Relaxed structures from a DFT study of an interstitial O2 molecule in amorphous In-Ga-Zn oxide (In:Ga:Zn = 3:2:1)

They can include metastable forms and reference structures, such as a clean host or a free molecule. Learned potentials proposed many of the starting structures, and made any amorphous part.

A periodic cell (Ga24In36O104Zn12, net moment 2 μB), relaxed in r2SCAN:
176
Lattice="12.9878 0 0 0 12.9878 0 0 0 12.9878" pbc="T T T"
O 10.207 11.46 0.138
O 0.678 11.81 0.123
In 0.304 4.408 0.16
O 8.998 9.193 0.435
Ga 10.31 0.302 0.507
O 0.691 2.417 0.81
O 12.356 9.482 0.773
In 2.722 11.949 0.835
O 2.929 5.807 0.921
Ga 0.456 8.043 0.963
Ga 4.247 4.484 1.084
O 5.485 0.597 1.158
In 7.421 1.452 1.238
O 10.584 6.766 1.344
O 5.668 5.577 1.448
O 6.604 8.126 1.427
O 7.542 3.57 1.481
O 11.612 4.019 1.534
O 0.154 6.237 1.459
In 8.653 7.505 1.647
In 5.945 10.152 1.615
Ga 12.516 11.207 1.583
O 9.595 1.473 1.823
Zn 9.34 10.491 1.85
O 11.742 12.964 1.924
O 3.983 10.838 2.04
O 7.627 11.297 2.175
In 11.892 2.116 2.268
In 2.103 2.463 2.318
Ga 11.563 5.634 2.394
O 1.602 8.334 2.368
O 4.059 3.243 2.479
O 2.802 0.444 2.58
In 1.993 6.335 2.798
O 10.976 10.626 2.821
O 0.917 10.985 2.845
In 5.629 7.126 3.044
In 4.852 0.661 3.121
O 1.516 4.336 3.104
Ga 7.345 4.454 3.063
O 7.704 6.253 3.184
O 8.96 8.465 3.501
O 6.982 1.22 3.554
O 0.557 1.733 3.593
O 5.369 9.259 3.636
Zn 9.128 1.714 3.692
Zn 10.88 12.335 3.734
O 3.879 6.372 3.887
Ga 0.907 9.332 3.857
Ga 3.881 10.494 3.88
O 12.376 8.141 3.968
In 1.341 12.728 4.014
Zn 4.104 4.362 4.13
In 7.445 12.027 4.108
O 8.546 3.528 4.17
O 11.082 5.498 4.178
O 10.989 2.471 4.258
O 5.363 11.884 4.258
O 6.026 4.338 4.4
In 10.685 9.182 4.376
O 2.686 9.167 4.63
O 9.245 12.954 4.553
Ga 8.312 7.225 4.802
Ga 10.154 4.041 4.926
O 12.408 12.658 4.886
Zn 1.214 4.408 4.993
O 1.275 6.398 4.978
O 2.941 11.736 5.026
O 4.686 1.47 5.061
Zn 12.333 6.752 5.32
O 6.463 7.547 5.296
In 6.629 2.497 5.416
Ga 6.142 9.383 5.375
O 7.637 10.408 5.44
O 0.322 10.138 5.548
In 12.461 1.726 5.609
O 2.986 3.706 5.62
In 2.986 7.37 5.745
O 10.534 10.757 5.707
O 1.551 0.962 5.947
Ga 3.133 1.886 5.883
O 8.25 5.695 5.938
O 9.497 8.051 6.069
Zn 4.657 12.184 6.249
O 0.05 3.659 6.265
Ga 12.121 11.435 6.294
Zn 9.24 0.259 6.503
In 6.197 5.657 6.476
O 4.91 10.122 6.491
O 8.277 1.946 6.611
In 2.063 10.528 6.597
O 10.32 3.809 6.781
O 4.143 5.997 6.794
O 11.125 0.57 6.903
O 11.535 6.329 7.032
In 9.047 9.911 6.987
O 5.796 3.585 7.061
Ga 11.923 4.574 7.389
O 2.565 8.69 7.399
O 5.917 0.048 7.474
In 9.45 6.297 7.532
O 1.399 6.012 7.645
O 3.413 1.837 7.72
In 3.731 4.101 7.67
O 0.257 11.702 7.76
O 8.804 11.91 7.847
O 3.115 11.908 7.885
In 1.673 0.461 8.046
Ga 8.932 2.962 8.027
Zn 4.369 9.648 8.241
O 0.038 1.763 8.385
O 7.405 9.589 8.398
O 10.674 10.045 8.417
O 6.193 6.227 8.626
O 2.126 6.257 8.587
Ga 11.372 0.943 8.661
In 5.336 1.671 8.703
O 8.614 4.666 8.658
In 6.807 11.648 8.727
O 2.189 3.82 9.139
O 12.235 4.48 9.193
O 9.388 7.548 9.182
Zn 1.813 8.503 9.229
O 10.133 2.135 9.349
O 7.323 2.347 9.254
Ga 0.545 3.188 9.427
Ga 9.766 11.398 9.444
O 4.788 3.66 9.537
O 0.161 7.531 9.511
In 6.777 4.436 9.644
In 11.336 8.455 9.571
O 3.92 8.46 9.705
O 5.08 10.869 9.698
Ga 0.007 11.394 9.667
O 11.301 12.446 9.736
Ga 5.11 7.074 9.804
Ga 8.045 8.625 9.841
O 1.643 10.335 9.838
In 3.235 11.985 10.216
O 1.191 12.903 10.177
O 8.127 12.368 10.304
O 4.577 0.664 10.395
Zn 12.901 5.955 10.545
O 9.13 9.986 10.711
O 6.536 8.026 10.815
O 12.232 10.109 10.844
In 3.218 4.249 10.893
In 8.103 1.442 10.973
O 4.005 6.159 11.007
O 0.189 2.753 11.158
In 11.007 3.023 11.225
In 4.84 9.62 11.44
O 10.972 7.631 11.548
O 6.485 5.03 11.622
O 9.021 3.253 11.716
O 1.461 5.346 11.655
Zn 1.206 10.026 11.805
O 11.559 5.001 11.871
O 3.179 10.827 12.027
In 0.624 0.875 12.175
In 8.166 11.249 12.23
O 6.635 2.284 12.273
O 11.416 1.252 12.367
In 4.672 1.46 12.359
Ga 2.918 6.953 12.403
O 1.481 8.135 12.402
In 10.801 9.555 12.352
Ga 10.323 6.233 12.533
O 2.734 0.657 12.611
O 6.248 10.651 12.603
O 3.82 3.385 12.655
Ga 7.707 4.142 12.698
In 6.194 6.835 12.703
O 8.476 0.317 12.765
O 4.431 8.048 12.769
O 8.497 5.999 12.935

A periodic cell (Ga24In36O104Zn12, net moment 2 μB), relaxed in HSE06:
176
Lattice="12.9878 0 0 0 12.9878 0 0 0 12.9878" pbc="T T T"
In 0.273 4.383 0.128
O 10.155 11.459 0.124
O 0.707 11.811 0.157
Ga 10.286 0.295 0.51
O 9.041 9.144 0.459
O 0.704 2.413 0.805
O 12.366 9.484 0.769
In 2.756 11.973 0.825
O 2.928 5.847 0.91
Ga 0.458 8.034 0.967
Ga 4.235 4.513 1.061
O 5.483 0.646 1.171
In 7.415 1.473 1.226
O 10.564 6.703 1.35
O 5.65 5.611 1.4
O 0.146 6.223 1.436
O 6.628 8.126 1.437
O 7.529 3.584 1.479
O 11.622 3.974 1.516
In 5.962 10.136 1.605
Ga 12.53 11.198 1.605
In 8.665 7.483 1.671
O 9.55 1.438 1.822
Zn 9.334 10.485 1.828
O 11.722 12.945 1.928
O 4.003 10.846 2.02
O 7.621 11.276 2.187
In 11.917 2.082 2.253
In 2.103 2.46 2.316
Ga 11.577 5.586 2.37
O 1.577 8.301 2.394
O 4.026 3.284 2.454
O 2.822 0.448 2.597
In 1.985 6.307 2.792
O 10.96 10.616 2.823
O 0.902 10.972 2.884
In 5.627 7.119 3.02
In 4.868 0.645 3.132
O 1.486 4.325 3.095
Ga 7.375 4.437 3.085
O 7.673 6.247 3.198
O 8.957 8.429 3.517
O 6.982 1.215 3.58
O 0.568 1.695 3.576
O 5.371 9.256 3.619
Zn 9.122 1.701 3.692
Zn 10.897 12.312 3.765
O 3.884 6.365 3.86
Ga 0.915 9.317 3.879
Ga 3.894 10.491 3.854
O 12.37 8.168 4.018
In 1.357 12.718 4.019
Zn 4.123 4.358 4.128
In 7.461 12.022 4.097
O 11.012 2.428 4.229
O 8.597 3.537 4.159
O 11.137 5.456 4.157
O 5.385 11.875 4.248
O 6.042 4.284 4.388
In 10.661 9.171 4.367
O 2.712 9.158 4.62
O 9.249 12.937 4.559
Ga 8.273 7.23 4.826
Ga 10.215 4.003 4.901
O 12.432 12.629 4.916
Zn 1.227 4.399 4.994
O 1.289 6.391 4.976
O 2.965 11.728 5.005
O 4.686 1.437 5.076
Zn 12.338 6.734 5.313
O 6.431 7.561 5.302
In 6.61 2.485 5.438
Ga 6.138 9.397 5.357
O 7.639 10.41 5.435
In 12.472 1.704 5.595
O 2.993 3.685 5.612
O 0.395 10.116 5.592
In 2.996 7.36 5.725
O 10.575 10.723 5.72
O 1.559 0.954 5.944
Ga 3.138 1.874 5.894
O 8.199 5.725 5.973
O 9.471 8.056 6.078
O 0.017 3.647 6.229
Zn 4.696 12.198 6.229
Ga 12.175 11.371 6.295
Zn 9.248 0.279 6.503
In 6.174 5.67 6.503
O 4.915 10.137 6.487
O 8.25 1.951 6.623
In 2.153 10.507 6.573
O 10.304 3.814 6.761
O 4.121 5.969 6.763
O 11.107 0.668 6.896
O 11.512 6.306 7.014
In 9.052 9.917 6.982
O 5.778 3.6 7.055
Ga 11.909 4.555 7.375
O 2.6 8.674 7.394
O 5.903 0.056 7.509
In 9.444 6.301 7.53
O 3.407 1.829 7.727
In 3.731 4.085 7.669
O 1.373 6.01 7.66
O 0.226 11.722 7.787
O 8.813 11.909 7.837
O 3.091 11.907 7.891
In 1.652 0.445 8.038
Ga 8.93 2.974 8.018
Zn 4.415 9.644 8.248
O 0.056 1.76 8.4
O 7.415 9.609 8.399
O 10.657 10.034 8.429
O 8.589 4.671 8.643
O 6.141 6.222 8.638
O 2.107 6.251 8.566
Ga 11.376 0.968 8.655
In 5.308 1.667 8.738
In 6.824 11.659 8.721
O 2.19 3.821 9.137
O 12.256 4.481 9.165
O 9.391 7.552 9.178
Zn 1.798 8.546 9.215
O 10.136 2.161 9.346
O 7.293 2.355 9.262
Ga 0.547 3.188 9.44
Ga 9.772 11.403 9.433
O 4.771 3.669 9.537
O 0.15 7.551 9.518
In 6.757 4.438 9.629
In 11.331 8.464 9.586
O 3.947 8.486 9.72
O 5.094 10.897 9.693
Ga 12.983 11.414 9.683
O 11.286 12.468 9.724
Ga 5.113 7.089 9.842
Ga 8.059 8.64 9.834
O 1.63 10.355 9.868
In 3.23 11.987 10.201
O 1.192 12.906 10.195
O 8.118 12.394 10.285
O 4.549 0.673 10.421
Zn 12.887 5.947 10.524
O 9.118 10.009 10.711
O 6.559 8.032 10.81
In 3.198 4.29 10.887
O 12.208 10.13 10.851
In 8.068 1.461 10.971
O 3.977 6.193 11.03
O 0.142 2.723 11.15
In 10.979 2.998 11.248
In 4.865 9.66 11.428
O 6.499 5.055 11.595
O 1.408 5.286 11.63
O 10.96 7.638 11.554
O 9.002 3.243 11.726
Zn 1.21 10.049 11.825
O 11.515 4.984 11.859
O 3.211 10.863 12.019
In 0.628 0.877 12.183
In 8.16 11.29 12.19
O 6.615 2.299 12.275
O 11.415 1.247 12.403
In 4.654 1.493 12.369
Ga 2.983 7.031 12.445
O 1.515 8.158 12.431
In 10.799 9.557 12.362
Ga 10.307 6.234 12.526
O 2.729 0.692 12.649
O 3.825 3.42 12.628
O 6.282 10.644 12.605
O 8.457 0.337 12.743
Ga 7.687 4.149 12.692
In 6.25 6.857 12.698
O 4.498 8.094 12.762
O 8.48 6.011 12.933

A periodic cell (Ga24In36O104Zn12, charge -1, net moment 1 μB), relaxed in r2SCAN:
176
Lattice="12.9878 0 0 0 12.9878 0 0 0 12.9878" pbc="T T T"
In 0.276 4.388 0.128
O 10.179 11.461 0.148
O 0.664 11.842 0.156
O 8.997 9.182 0.432
Ga 10.27 0.298 0.524
O 0.684 2.404 0.811
O 12.344 9.485 0.783
In 2.718 11.957 0.805
O 2.933 5.869 0.933
Ga 0.438 8.042 0.96
O 5.441 0.633 1.138
Ga 4.229 4.515 1.065
In 7.383 1.458 1.224
O 5.657 5.601 1.418
O 0.15 6.232 1.431
O 10.602 6.766 1.352
O 6.635 8.112 1.449
O 7.52 3.573 1.482
O 11.585 4.003 1.514
In 8.668 7.488 1.647
In 5.903 10.106 1.583
Ga 12.509 11.209 1.595
O 9.54 1.46 1.824
Zn 9.312 10.471 1.857
O 11.71 12.963 1.944
O 3.967 10.858 2.042
O 7.589 11.264 2.165
In 11.9 2.108 2.262
In 2.092 2.483 2.324
Ga 11.58 5.615 2.386
O 1.587 8.331 2.364
O 4.02 3.303 2.475
O 2.782 0.448 2.56
In 1.977 6.335 2.81
O 10.954 10.621 2.82
O 0.895 10.974 2.866
In 4.831 0.613 3.103
O 1.411 4.348 3.062
Ga 7.372 4.436 3.079
In 5.635 7.114 3.054
O 7.713 6.237 3.186
O 8.98 8.449 3.499
O 6.961 1.202 3.554
O 0.558 1.727 3.593
O 5.349 9.25 3.63
Zn 9.115 1.702 3.693
Zn 10.867 12.329 3.739
O 3.869 6.369 3.861
Ga 0.911 9.321 3.872
Ga 3.858 10.471 3.883
O 12.38 8.132 3.975
In 1.341 12.725 4.011
Zn 4.131 4.391 4.148
In 7.428 12.009 4.09
O 8.576 3.519 4.163
O 11.11 5.476 4.173
O 10.994 2.445 4.25
O 5.347 11.868 4.262
O 6.048 4.306 4.402
In 10.694 9.179 4.38
O 9.226 12.94 4.547
O 2.679 9.137 4.633
Ga 8.318 7.224 4.8
Ga 10.178 4.024 4.926
O 12.405 12.647 4.88
O 4.648 1.457 5.019
Zn 1.189 4.4 4.963
O 1.272 6.385 4.989
O 2.923 11.713 5.031
Zn 12.343 6.746 5.329
O 6.483 7.546 5.278
In 6.588 2.444 5.424
Ga 6.136 9.375 5.366
O 7.641 10.392 5.419
In 12.459 1.712 5.612
O 2.963 3.723 5.577
O 0.314 10.117 5.571
O 10.528 10.754 5.707
In 2.961 7.335 5.8
O 1.543 0.963 5.936
Ga 3.117 1.913 5.856
O 8.274 5.686 5.931
O 9.498 8.051 6.074
Zn 4.637 12.197 6.25
O 0.063 3.64 6.26
Ga 12.116 11.433 6.292
Zn 9.232 0.262 6.489
In 6.24 5.601 6.479
O 4.946 10.147 6.506
O 8.276 1.948 6.598
In 2.042 10.535 6.637
O 4.239 5.98 6.683
O 10.345 3.781 6.779
O 11.116 0.551 6.896
O 11.533 6.309 7.019
In 9.034 9.913 6.983
O 5.747 3.533 7.051
O 5.905 0.104 7.442
Ga 11.952 4.565 7.385
O 2.627 8.707 7.397
In 9.464 6.304 7.531
O 3.394 1.865 7.676
In 3.571 4.202 7.679
O 0.259 11.717 7.745
O 1.932 5.827 7.845
O 8.794 11.919 7.833
O 3.106 11.947 7.876
In 1.675 0.509 8.047
Ga 8.935 2.96 8.014
Zn 4.379 9.628 8.237
O 0.007 1.754 8.389
O 7.403 9.618 8.41
O 10.657 10.048 8.417
In 5.302 1.777 8.646
O 8.614 4.67 8.631
O 6.221 6.268 8.632
Ga 11.354 0.928 8.659
In 6.791 11.695 8.693
O 2.477 6.283 8.974
O 7.302 2.376 9.246
O 12.239 4.456 9.184
O 9.371 7.552 9.181
Zn 1.813 8.338 9.167
O 10.108 2.118 9.343
O 2.226 3.551 9.268
O 0.09 7.492 9.438
Ga 9.752 11.404 9.438
Ga 0.522 3.156 9.473
O 4.768 3.807 9.494
In 6.786 4.464 9.641
In 11.317 8.456 9.575
Ga 0.025 11.364 9.639
O 3.987 8.481 9.742
O 5.077 10.913 9.668
O 11.299 12.429 9.73
Ga 5.129 7.073 9.828
Ga 8.042 8.641 9.843
O 1.639 10.258 9.752
In 3.241 12.018 10.179
O 1.187 12.873 10.168
O 4.576 0.72 10.346
O 8.113 12.375 10.288
Zn 12.929 5.928 10.476
O 9.134 10 10.713
O 6.557 8.047 10.845
In 3.208 4.394 10.877
O 12.249 10.108 10.851
In 8.053 1.443 10.961
O 0.106 2.713 11.185
In 10.966 3.001 11.244
O 4.15 6.243 11.231
In 4.862 9.669 11.407
O 6.535 5.054 11.612
O 1.409 5.308 11.626
O 10.957 7.648 11.558
O 8.992 3.237 11.716
Zn 1.24 9.975 11.706
O 11.53 4.99 11.852
O 3.155 10.842 11.979
In 0.598 0.859 12.182
In 8.16 11.256 12.224
In 4.633 1.514 12.319
O 6.605 2.297 12.265
O 11.38 1.236 12.397
O 1.5 8.146 12.415
In 10.801 9.568 12.356
Ga 10.338 6.235 12.535
Ga 3.021 7.11 12.529
O 2.725 0.659 12.573
O 3.802 3.441 12.626
O 6.238 10.693 12.597
Ga 7.718 4.162 12.71
In 6.179 6.853 12.7
O 8.443 0.32 12.754
O 4.486 8.225 12.896
O 8.521 5.988 12.956

A periodic cell (Ga24In36O104Zn12, charge -1, net moment 1 μB), relaxed in HSE06:
176
Lattice="12.9878 0 0 0 12.9878 0 0 0 12.9878" pbc="T T T"
In 0.261 4.38 0.116
O 10.134 11.47 0.139
O 0.66 11.938 0.252
Ga 10.234 0.303 0.539
O 9.046 9.143 0.458
O 0.725 2.419 0.808
O 12.366 9.506 0.782
In 2.72 11.961 0.787
O 2.924 5.875 0.926
Ga 0.44 8.045 0.97
Ga 4.228 4.531 1.054
O 5.445 0.676 1.156
In 7.37 1.483 1.198
O 5.636 5.64 1.378
O 0.142 6.228 1.418
O 10.583 6.708 1.365
O 6.652 8.121 1.448
O 7.492 3.594 1.481
O 11.607 3.963 1.508
In 5.918 10.106 1.574
Ga 12.509 11.223 1.631
In 8.675 7.473 1.667
O 9.435 1.409 1.828
Zn 9.303 10.478 1.835
O 3.971 10.857 2.008
O 11.657 12.972 1.978
O 7.581 11.254 2.176
In 11.949 2.083 2.251
In 2.108 2.486 2.335
Ga 11.597 5.576 2.373
O 1.569 8.304 2.386
O 4.008 3.335 2.468
O 2.803 0.453 2.569
In 1.976 6.313 2.802
O 10.936 10.623 2.825
O 0.875 10.966 2.91
In 5.636 7.12 3.031
In 4.842 0.612 3.115
O 1.404 4.341 3.066
Ga 7.395 4.425 3.104
O 7.678 6.236 3.197
O 8.977 8.415 3.515
O 6.945 1.204 3.611
O 0.582 1.7 3.583
O 5.351 9.255 3.607
Zn 9.1 1.699 3.697
O 3.878 6.366 3.831
Zn 10.87 12.319 3.781
Ga 0.919 9.31 3.893
Ga 3.864 10.474 3.851
O 12.372 8.161 4.018
In 1.36 12.72 4.015
O 8.64 3.545 4.138
In 7.434 12.015 4.082
O 11.02 2.404 4.219
Zn 4.15 4.394 4.159
O 11.173 5.439 4.161
O 5.357 11.859 4.238
O 6.067 4.256 4.411
In 10.668 9.173 4.366
O 2.705 9.132 4.613
O 9.219 12.933 4.562
Ga 8.277 7.234 4.823
Ga 10.245 3.989 4.902
O 12.428 12.621 4.909
O 4.631 1.414 5.048
Zn 1.202 4.402 4.974
O 1.288 6.388 4.982
O 2.937 11.706 5.014
Zn 12.353 6.739 5.329
O 6.451 7.567 5.276
Ga 6.13 9.396 5.345
O 7.642 10.401 5.411
In 6.555 2.419 5.456
In 12.467 1.692 5.604
O 2.967 3.706 5.58
O 0.381 10.085 5.617
O 10.566 10.722 5.719
In 2.984 7.33 5.765
O 1.544 0.957 5.938
Ga 3.112 1.908 5.879
O 8.225 5.719 5.964
O 9.47 8.059 6.086
O 0.029 3.631 6.228
Zn 4.664 12.212 6.228
Ga 12.168 11.37 6.283
Zn 9.233 0.288 6.497
In 6.222 5.598 6.499
O 4.957 10.168 6.503
O 8.251 1.966 6.611
O 4.227 5.95 6.64
In 2.116 10.525 6.624
O 10.333 3.793 6.762
O 11.094 0.653 6.895
O 11.514 6.292 7.009
In 9.036 9.923 6.978
O 5.716 3.529 7.055
Ga 11.942 4.553 7.376
O 2.675 8.691 7.366
O 5.897 0.113 7.468
In 9.457 6.311 7.529
O 3.378 1.858 7.696
In 3.576 4.192 7.684
O 1.947 5.824 7.848
O 0.234 11.739 7.755
O 8.799 11.918 7.821
O 3.094 11.948 7.88
In 1.657 0.488 8.04
Ga 8.941 2.977 8.008
Zn 4.411 9.629 8.241
O 0.028 1.745 8.41
O 7.415 9.638 8.417
O 10.641 10.037 8.435
O 8.597 4.678 8.621
O 6.178 6.253 8.636
Ga 11.358 0.951 8.658
In 5.283 1.779 8.666
In 6.797 11.704 8.686
O 2.471 6.294 8.952
Zn 1.786 8.326 9.092
O 12.262 4.45 9.162
O 9.371 7.553 9.184
O 10.113 2.142 9.35
O 7.282 2.388 9.252
O 2.226 3.568 9.275
O 0.063 7.499 9.442
Ga 9.75 11.412 9.425
Ga 0.53 3.15 9.487
O 4.759 3.808 9.497
In 6.773 4.466 9.634
In 11.302 8.462 9.595
Ga 0.019 11.37 9.637
O 4.018 8.496 9.747
O 1.62 10.234 9.698
O 5.082 10.937 9.673
O 11.288 12.442 9.717
Ga 8.054 8.655 9.843
Ga 5.133 7.077 9.854
In 3.245 12.033 10.175
O 1.196 12.85 10.179
O 8.104 12.395 10.262
O 4.569 0.727 10.36
Zn 12.921 5.912 10.454
O 9.129 10.02 10.72
O 6.575 8.047 10.841
In 3.202 4.403 10.879
O 12.258 10.118 10.864
In 8.028 1.464 10.953
O 0.069 2.674 11.176
O 4.128 6.248 11.23
In 10.946 2.983 11.277
In 4.868 9.689 11.397
O 6.549 5.076 11.593
O 1.374 5.25 11.604
O 10.951 7.665 11.572
Zn 1.273 9.877 11.613
O 8.977 3.235 11.729
O 11.501 4.978 11.853
O 3.131 10.835 11.95
In 0.607 0.868 12.205
In 8.149 11.294 12.182
In 4.626 1.531 12.325
O 6.588 2.306 12.26
O 1.52 8.124 12.437
In 10.809 9.584 12.373
O 11.376 1.262 12.47
Ga 10.33 6.244 12.535
O 2.741 0.654 12.568
O 3.812 3.455 12.615
Ga 3.064 7.13 12.553
O 6.258 10.682 12.59
O 8.425 0.336 12.713
Ga 7.708 4.179 12.709
In 6.224 6.874 12.695
O 4.523 8.24 12.876
O 8.509 6.006 12.953

A periodic cell (Ga24In36O104Zn12, charge -2), relaxed in r2SCAN:
176
Lattice="12.9878 0 0 0 12.9878 0 0 0 12.9878" pbc="T T T"
O 10.184 11.494 0.165
O 0.61 12.042 0.235
Ga 10.224 0.349 0.506
O 8.997 9.224 0.501
O 0.749 2.386 0.731
O 12.399 9.528 0.698
O 2.977 5.759 0.905
Ga 0.404 8.007 0.918
In 2.602 11.822 0.917
Ga 4.308 4.448 1.044
O 5.582 0.565 1.247
In 7.454 1.559 1.37
O 5.712 5.562 1.428
O 0.14 6.207 1.405
O 10.558 6.726 1.352
O 6.587 8.151 1.436
O 7.791 3.693 1.553
O 11.646 3.976 1.554
Ga 12.483 11.257 1.567
In 8.66 7.527 1.678
In 5.965 10.181 1.654
O 9.565 1.458 1.9
Zn 9.362 10.496 1.917
O 11.672 12.983 1.966
O 4.006 10.842 2.069
O 7.646 11.289 2.244
In 11.906 2.089 2.263
In 2.114 2.515 2.269
O 1.565 8.319 2.315
Ga 11.589 5.607 2.371
O 2.806 0.472 2.507
O 4.081 3.246 2.473
In 1.997 6.326 2.733
O 11.02 10.624 2.85
O 0.954 10.996 2.768
In 5.629 7.129 3.029
In 4.84 0.654 3.145
O 1.488 4.356 3.069
Ga 7.432 4.515 3.115
O 7.702 6.33 3.221
O 9.018 8.502 3.533
O 7.005 1.262 3.631
O 0.598 1.76 3.566
O 5.371 9.266 3.67
Zn 10.858 12.363 3.729
Zn 9.143 1.735 3.786
Ga 0.882 9.337 3.797
O 3.871 6.402 3.859
Ga 3.877 10.477 3.891
O 12.364 8.134 3.952
In 1.354 12.755 3.962
Zn 4.149 4.397 4.082
O 8.59 3.569 4.239
O 11.139 5.489 4.167
In 7.446 12.057 4.163
O 11.027 2.455 4.272
O 5.37 11.905 4.312
O 6.057 4.386 4.372
In 10.728 9.224 4.467
O 2.644 9.16 4.581
O 9.256 12.954 4.607
Ga 8.324 7.3 4.839
O 12.425 12.689 4.836
Ga 10.227 4.042 4.937
O 2.913 11.729 4.939
O 4.681 1.525 5.034
Zn 1.198 4.43 4.952
O 1.265 6.4 4.992
Zn 12.342 6.751 5.323
O 6.473 7.586 5.333
Ga 6.116 9.407 5.424
In 6.625 2.558 5.451
O 2.993 3.809 5.532
O 0.241 10.185 5.456
O 7.628 10.41 5.471
In 12.52 1.722 5.613
In 2.959 7.38 5.732
Ga 3.114 1.99 5.807
O 10.514 10.799 5.779
O 1.597 0.958 5.933
O 8.268 5.759 5.942
O 9.505 8.114 6.124
O 0.071 3.656 6.237
Ga 12.099 11.542 6.298
Zn 4.644 12.183 6.274
In 6.204 5.737 6.497
O 4.86 10.119 6.506
In 1.99 10.519 6.502
Zn 9.259 0.269 6.567
O 8.301 1.958 6.595
O 10.356 3.815 6.776
O 11.195 0.506 6.903
O 4.134 6.113 6.851
O 5.81 3.718 7.028
O 11.568 6.315 7.048
In 8.997 9.966 7.061
O 2.483 8.687 7.313
Ga 11.963 4.542 7.407
In 9.479 6.311 7.538
O 5.83 0.071 7.577
O 3.433 2.064 7.595
In 3.683 4.224 7.645
O 0.281 11.683 7.746
O 3.137 11.823 7.723
O 8.753 11.953 7.895
Ga 8.936 2.964 8.043
In 1.828 0.431 8.081
Zn 4.219 9.954 8.31
O 0.168 1.703 8.379
O 7.345 9.723 8.529
O 10.626 10.004 8.507
O 6.232 6.275 8.629
Ga 11.47 0.925 8.663
O 8.676 4.7 8.654
In 5.25 1.696 8.801
O 2.021 4.418 9.003
In 6.713 11.789 8.96
Zn 1.886 8.476 9.124
O 10.236 2.161 9.229
O 7.362 2.432 9.19
O 12.326 4.385 9.17
O 9.354 7.565 9.192
O 0.261 7.5 9.357
Ga 0.75 3.089 9.459
O 4.785 3.681 9.487
Ga 9.718 11.409 9.486
In 6.815 4.473 9.618
In 11.366 8.343 9.591
O 3.934 8.519 9.631
Ga 12.924 11.326 9.639
O 11.275 12.417 9.712
O 3.167 1.032 9.781
Ga 5.077 7.095 9.763
O 1.651 10.316 9.774
Ga 8.031 8.66 9.882
O 4.856 11.058 9.884
Zn 0.518 5.772 10.029
O 0.928 12.754 10.338
O 2.326 2.049 10.435
O 8.217 12.358 10.375
O 5.736 0.718 10.644
In 2.97 12.004 10.631
O 6.498 8.054 10.816
O 9.105 9.978 10.8
O 12.25 10.006 10.825
In 3.236 4.108 10.851
O 3.912 6.119 10.852
In 7.749 1.441 11.041
O 0.027 2.807 11.148
In 10.862 3.03 11.125
In 4.765 9.591 11.469
O 8.868 3.253 11.598
O 6.461 5.063 11.588
O 1.512 5.241 11.638
O 10.925 7.657 11.572
Zn 1.155 9.718 11.632
O 11.371 4.914 11.916
In 0.527 0.918 12.115
O 2.957 10.528 12.185
Ga 2.898 6.816 12.336
In 10.76 9.58 12.347
In 8.128 11.28 12.289
O 3.01 0.289 12.439
O 11.32 1.323 12.404
In 4.782 1.395 12.437
O 1.415 7.94 12.354
Ga 10.281 6.235 12.519
O 6.61 2.492 12.585
O 6.205 10.626 12.622
O 3.84 3.302 12.676
Ga 7.666 4.165 12.72
In 6.233 6.856 12.689
O 4.402 7.942 12.708
O 8.372 0.352 12.825
O 8.434 6.09 12.923
In 0.161 4.344 12.981
